Relaxed structures: P63/mmc BaAgP(0001) on Fm-3m Li2O(111)

4 cells of BaAgP(0001) on 7 of Li2O(111), with [2-1-10] along [2-31]; the film is strained by −4.8% and −4.8% in the plane and +4.4% along its normal. The learned potential PET-MAD placed the film on the substrate, for up to three pairs of terminations. DFT then relaxed up to 6 Å on each side of the interface, with the rest of the substrate held and the rest of the film rigid, and the same atoms of each slab alone.

The interface (20 Ag, 20 Ba, 98 Li, 49 O and 20 P atoms), relaxed in r2SCAN+rVV10:
207
Lattice="-1.6139 8.3859 0 -6.4555 -5.5906 0 0 0 56" pbc="T T F"
Li -6.454 -3.729 7.573
Li -4.84 -0.934 7.573
Li -1.612 -0.934 7.573
Li -6.454 1.861 7.573
Li -3.226 1.861 7.573
Li -4.84 4.656 7.573
Li -1.612 4.656 7.573
O -4.839 -2.797 8.2
O -6.453 -0.001 8.2
O -3.225 -0.001 8.2
O -8.067 2.794 8.2
O -4.839 2.794 8.2
O -1.611 2.794 8.2
O -3.225 5.589 8.2
Li -6.451 -1.863 8.858
Li -3.223 -1.863 8.858
Li -4.837 0.932 8.858
Li -1.61 0.932 8.858
Li -6.451 3.727 8.858
Li -3.223 3.727 8.858
Li -1.61 6.522 8.858
Li -4.841 -2.798 10.17
Li -6.455 -0.002 10.17
Li -3.227 -0.002 10.17
Li -4.841 2.793 10.17
Li -1.613 2.793 10.17
Li -3.227 5.588 10.17
Li -1.613 8.383 10.17
O -6.451 -1.864 10.827
O -3.223 -1.864 10.827
O -4.837 0.931 10.827
O -1.609 0.931 10.827
O -6.451 3.726 10.827
O -3.223 3.726 10.827
O -1.609 6.522 10.827
Li -6.454 -3.729 11.474
Li -4.84 -0.934 11.474
Li -1.613 -0.934 11.474
Li -6.454 1.862 11.474
Li -3.227 1.862 11.474
Li -4.84 4.657 11.474
Li -1.613 4.657 11.474
Li -6.455 -1.863 12.779
Li -3.228 -1.863 12.779
Li -4.842 0.932 12.779
Li -1.614 0.932 12.779
Li -6.455 3.727 12.779
Li -3.228 3.727 12.779
Li -1.614 6.522 12.779
O -6.455 -3.727 13.438
O -4.842 -0.932 13.438
O -1.614 -0.932 13.438
O -6.455 1.863 13.438
O -3.228 1.863 13.438
O -4.842 4.659 13.438
O -1.614 4.659 13.438
Li -4.842 -2.795 14.097
Li -6.455 0 14.097
Li -3.228 0 14.097
Li 0 0 14.097
Li -4.842 2.795 14.097
Li -1.614 2.795 14.097
Li -3.228 5.591 14.097
Li -6.455 -3.727 15.415
Li -4.842 -0.932 15.415
Li -1.614 -0.932 15.415
Li -6.455 1.863 15.415
Li -3.228 1.863 15.415
Li -4.842 4.659 15.415
Li -1.614 4.659 15.415
O -4.842 -2.795 16.074
O -6.455 0 16.074
O -3.228 0 16.074
O 0 0 16.074
O -4.842 2.795 16.074
O -1.614 2.795 16.074
O -3.228 5.591 16.074
Li -6.455 -1.863 16.733
Li -3.228 -1.863 16.733
Li -4.842 0.932 16.733
Li -1.614 0.932 16.733
Li -6.455 3.727 16.733
Li -3.228 3.727 16.733
Li -1.614 6.522 16.733
Li -4.842 -2.795 18.05
Li -6.455 0 18.05
Li -3.228 0 18.05
Li 0 0 18.05
Li -4.842 2.795 18.05
Li -1.614 2.795 18.05
Li -3.228 5.591 18.05
O -6.455 -1.863 18.709
O -3.228 -1.863 18.709
O -4.842 0.932 18.709
O -1.614 0.932 18.709
O -6.455 3.727 18.709
O -3.228 3.727 18.709
O -1.614 6.522 18.709
Li -6.455 -3.727 19.368
Li -4.842 -0.932 19.368
Li -1.614 -0.932 19.368
Li -6.455 1.863 19.368
Li -3.228 1.863 19.368
Li -4.842 4.659 19.368
Li -1.614 4.659 19.368
Li -3.241 -1.871 20.685
Li -6.463 -1.848 20.679
Li -4.84 0.932 20.676
Li -1.623 0.922 20.69
Li -6.459 3.731 20.685
Li -3.237 3.722 20.677
Li -1.604 6.538 20.682
O -6.463 -3.719 21.336
O -4.862 -0.936 21.343
O -1.622 -0.923 21.314
O -6.461 1.865 21.331
O -4.841 4.653 21.345
O -3.234 1.87 21.362
O -1.611 4.658 21.357
Li -6.447 -5.565 22.014
Li -4.908 -2.784 22.006
Li -6.425 0.04 22.005
Li -3.272 -0.038 22.005
Li -4.883 2.754 22.002
Li -1.589 2.786 21.974
Li -3.2 5.628 21.959
Li -1.617 -0.918 23.261
Li -4.972 4.778 23.277
Li -6.56 -3.711 23.388
Li -4.895 -0.961 23.401
Li -3.139 1.678 23.393
Li -6.483 1.866 23.369
Li -1.411 4.716 23.393
Li -3.22 3.717 23.49
O -4.839 2.835 23.945
O -1.692 2.823 23.942
O -3.238 5.571 23.867
O -4.82 -2.824 24.024
O -3.247 -0.051 23.973
O -0.03 0.012 23.963
O -6.431 0.091 24.048
Li -4.83 0.94 24.736
Li -6.54 3.694 24.669
Li -3.141 -1.73 24.753
Li -1.742 6.615 24.764
Li -1.648 0.591 24.98
Ba -6.42 -1.985 25.854
Ba -3.781 4.142 26.097
Li -7.025 1.904 27.201
P -3.044 7.028 27.326
Ag -3.797 -1.797 27.898
Ag -0.747 0.948 27.88
P -6.319 4.198 28.023
Ag -1.513 5.247 28.197
Ag -4.66 2.229 28.293
P -5.503 -0.015 28.415
P -2.235 2.832 28.518
Ba -6.236 -2.358 30.424
Ba -3.004 0.414 30.458
Ba -3.905 4.665 30.489
Ba -7.09 1.893 30.569
P -3.857 -1.872 32.781
Ag -5.471 -0.008 32.781
P -0.63 0.924 32.781
P -4.664 2.321 32.781
Ag -2.244 2.787 32.781
Ag -6.278 4.185 32.781
P -1.437 5.117 32.781
Ag -3.051 6.98 32.781
Ba -6.278 -2.338 35.096
Ba -3.051 0.458 35.096
Ba -7.085 1.855 35.096
Ba -3.857 4.651 35.096
Ag -3.857 -1.872 37.41
P -5.471 -0.008 37.41
Ag -0.63 0.924 37.41
Ag -4.664 2.321 37.41
P -2.244 2.787 37.41
P -6.278 4.185 37.41
Ag -1.437 5.117 37.41
P -3.051 6.98 37.41
Ba -6.278 -2.338 39.725
Ba -3.051 0.458 39.725
Ba -7.085 1.855 39.725
Ba -3.857 4.651 39.725
P -3.857 -1.872 42.039
Ag -5.471 -0.008 42.039
P -0.63 0.924 42.039
P -4.664 2.321 42.039
Ag -2.244 2.787 42.039
Ag -6.278 4.185 42.039
P -1.437 5.117 42.039
Ag -3.051 6.98 42.039
Ba -6.255 -2.282 44.348
Ba -3.834 4.707 44.348
Ba -3.066 0.401 44.35
Ba -7.1 1.799 44.35
P -2.247 2.767 46.348
P -6.281 4.165 46.348
Ag -0.599 1 46.582
Ag -4.634 2.398 46.582
Ag -3.886 -1.985 46.892
P -5.463 -0.01 46.871
Ag -1.465 5.003 46.892
P -3.043 6.978 46.871
Ba -2.991 0.614 48.626
Ba -7.026 2.012 48.626

The strained slab of P63/mmc BaAgP(0001) alone (20 Ag, 20 Ba and 20 P atoms), relaxed in r2SCAN+rVV10:
60
Lattice="-1.6139 8.3859 0 -6.4555 -5.5906 0 0 0 35.84" pbc="T T F"
Ba -6.343 -2.143 6.69
Ba -3.924 4.844 6.69
Ag -0.789 0.851 8.439
Ag -4.822 2.249 8.44
P -2.363 2.825 8.443
P -6.399 4.221 8.443
Ag -3.955 -1.771 8.749
Ag -1.534 5.22 8.748
P -5.598 0.008 8.976
P -3.178 6.997 8.976
Ba -6.422 -2.366 10.971
Ba -3.15 0.555 10.952
Ba -7.184 1.953 10.952
Ba -3.999 4.623 10.971
P -3.98 -1.845 13.29
Ag -5.594 0.019 13.29
P -0.753 0.95 13.29
P -4.787 2.348 13.29
Ag -2.367 2.814 13.29
Ag -6.401 4.211 13.29
P -1.56 5.143 13.29
Ag -3.174 7.007 13.29
Ba -6.401 -2.311 15.604
Ba -3.174 0.484 15.604
Ba -7.208 1.882 15.604
Ba -3.98 4.677 15.604
Ag -3.98 -1.845 17.919
P -5.594 0.019 17.919
Ag -0.753 0.95 17.919
Ag -4.787 2.348 17.919
P -2.367 2.814 17.919
P -6.401 4.211 17.919
Ag -1.56 5.143 17.919
P -3.174 7.007 17.919
Ba -6.401 -2.311 20.233
Ba -3.174 0.484 20.233
Ba -7.208 1.882 20.233
Ba -3.98 4.677 20.233
P -3.98 -1.845 22.548
Ag -5.594 0.019 22.548
P -0.753 0.95 22.548
P -4.787 2.348 22.548
Ag -2.367 2.814 22.548
Ag -6.401 4.211 22.548
P -1.56 5.143 22.548
Ag -3.174 7.007 22.548
Ba -6.378 -2.255 24.857
Ba -3.189 0.428 24.858
Ba -7.223 1.826 24.858
Ba -3.957 4.733 24.857
P -2.37 2.794 26.856
P -6.404 4.191 26.856
Ag -0.722 1.027 27.09
Ag -4.757 2.425 27.09
Ag -4.009 -1.959 27.4
P -5.586 0.016 27.379
Ag -1.588 5.03 27.4
P -3.166 7.005 27.379
Ba -3.114 0.641 29.134
Ba -7.149 2.038 29.134
